Relaxed structures: Re(0001) on TaN(10−11) (ε-TaN structure)

The metal film is strained to fit the substrate, and the learned potential PET-MAD placed it. DFT then relaxed the substrate's upper half and the film's two nearest planes, with the rest of the film rigid.

The substrate's slab alone (48 N and 48 Ta atoms), relaxed in r2SCAN+rVV10:
96
Lattice="-4.528 9.3381 0 -11.8929 0 0 0 0 28.528" pbc="T T F"
N -12.038 1.719 5.5
N -6.091 1.719 5.5
N -14.302 6.388 5.5
N -8.355 6.388 5.5
Ta -7.976 1.857 6.058
Ta -2.03 1.857 6.058
Ta -10.241 6.526 6.058
Ta -4.294 6.526 6.058
N -9.614 0.445 6.328
N -3.667 0.445 6.328
N -11.878 5.114 6.328
N -5.931 5.114 6.328
Ta -11.133 3.248 6.386
Ta -5.187 3.248 6.386
Ta -13.397 7.917 6.386
Ta -7.451 7.917 6.386
Ta -11.678 0.069 6.712
Ta -5.731 0.069 6.712
Ta -13.942 4.738 6.712
Ta -7.995 4.738 6.712
N -9.309 3.021 7.314
N -3.363 3.021 7.314
N -11.573 7.69 7.314
N -5.627 7.69 7.314
N -7.396 1.048 7.854
N -1.449 1.048 7.854
N -9.66 5.717 7.854
N -3.713 5.717 7.854
Ta -9.493 1.164 8.383
Ta -3.547 1.164 8.383
Ta -11.758 5.833 8.383
Ta -5.811 5.833 8.383
Ta -12.463 2.621 8.793
Ta -6.516 2.621 8.793
N -13.36 4.442 8.791
N -7.413 4.442 8.791
Ta -14.727 7.29 8.793
Ta -8.78 7.29 8.793
N -15.624 9.111 8.791
N -9.677 9.111 8.791
Ta -9.488 4.046 9.193
Ta -3.542 4.046 9.193
Ta -11.752 8.715 9.193
Ta -5.806 8.715 9.193
N -10.688 2.336 9.752
N -4.741 2.336 9.752
N -12.951 7.005 9.752
N -7.005 7.005 9.752
N -8.827 0.354 10.275
N -2.88 0.354 10.275
N -11.091 5.023 10.275
N -5.144 5.023 10.275
Ta -10.912 0.471 10.835
Ta -4.965 0.471 10.835
Ta -13.176 5.141 10.835
Ta -7.229 5.141 10.835
Ta -7.951 1.924 11.234
Ta -2.005 1.924 11.234
N -8.826 3.757 11.237
N -2.88 3.757 11.237
Ta -10.215 6.593 11.234
Ta -4.269 6.593 11.234
N -11.09 8.426 11.237
N -5.144 8.426 11.237
Ta -10.91 3.36 11.644
Ta -4.964 3.36 11.644
Ta -13.174 8.03 11.644
Ta -7.228 8.03 11.644
N -12.117 1.641 12.174
N -6.171 1.641 12.174
N -14.382 6.31 12.174
N -8.435 6.31 12.174
N -12.482 4.364 12.714
N -6.536 4.364 12.714
N -14.746 9.033 12.714
N -8.8 9.033 12.714
Ta -8.697 4.395 13.316
Ta -2.751 4.395 13.316
Ta -10.961 9.065 13.316
Ta -5.015 9.065 13.316
Ta -9.267 1.268 13.642
Ta -3.321 1.268 13.642
Ta -11.531 5.937 13.642
Ta -5.585 5.937 13.642
N -10.271 3.009 13.7
N -4.324 3.009 13.7
N -12.535 7.678 13.7
N -6.588 7.678 13.7
Ta -12.393 2.597 13.97
Ta -6.447 2.597 13.97
Ta -14.657 7.266 13.97
Ta -8.711 7.266 13.97
N -7.506 1.032 14.527
N -1.56 1.032 14.527
N -9.77 5.701 14.527
N -3.824 5.701 14.527

The strained film alone (68 Re atoms), relaxed in r2SCAN+rVV10:
68
Lattice="-4.528 9.3381 0 -11.8929 0 0 0 0 28.528" pbc="T T F"
Re -2.2 0.381 16.753
Re -11.561 0.93 16.753
Re -9.029 1.479 16.753
Re -6.497 2.029 16.753
Re -3.965 2.578 16.753
Re -13.326 3.127 16.753
Re -10.794 3.676 16.753
Re -8.262 4.226 16.753
Re -5.73 4.775 16.753
Re -3.198 5.324 16.753
Re -12.559 5.874 16.753
Re -10.027 6.423 16.753
Re -7.495 6.972 16.753
Re -4.963 7.522 16.753
Re -14.324 8.071 16.753
Re -11.792 8.62 16.753
Re -9.26 9.169 16.753
Re -6.181 0.448 18.863
Re -3.649 0.997 18.863
Re -1.117 1.546 18.863
Re -10.478 2.096 18.863
Re -7.946 2.645 18.863
Re -5.414 3.194 18.863
Re -2.883 3.744 18.863
Re -12.243 4.293 18.863
Re -9.711 4.842 18.863
Re -7.179 5.391 18.863
Re -4.647 5.941 18.863
Re -14.008 6.49 18.863
Re -11.476 7.039 18.863
Re -8.944 7.589 18.863
Re -6.412 8.138 18.863
Re -15.773 8.687 18.863
Re -13.242 9.236 18.863
Re -2.188 0.37 21.153
Re -11.549 0.92 21.153
Re -9.017 1.469 21.153
Re -6.485 2.018 21.153
Re -3.953 2.567 21.153
Re -13.314 3.117 21.153
Re -10.782 3.666 21.153
Re -8.25 4.215 21.153
Re -5.718 4.765 21.153
Re -3.186 5.314 21.153
Re -12.547 5.863 21.153
Re -10.015 6.413 21.153
Re -7.483 6.962 21.153
Re -4.951 7.511 21.153
Re -14.312 8.06 21.153
Re -11.78 8.61 21.153
Re -9.248 9.159 21.153
Re -6.153 0.37 23.378
Re -3.621 0.919 23.378
Re -1.089 1.469 23.378
Re -10.45 2.018 23.378
Re -7.918 2.567 23.378
Re -5.386 3.117 23.378
Re -2.854 3.666 23.378
Re -12.215 4.215 23.378
Re -9.683 4.765 23.378
Re -7.151 5.314 23.378
Re -4.619 5.863 23.378
Re -13.98 6.412 23.378
Re -11.448 6.962 23.378
Re -8.916 7.511 23.378
Re -6.384 8.06 23.378
Re -15.745 8.61 23.378
Re -13.213 9.159 23.378
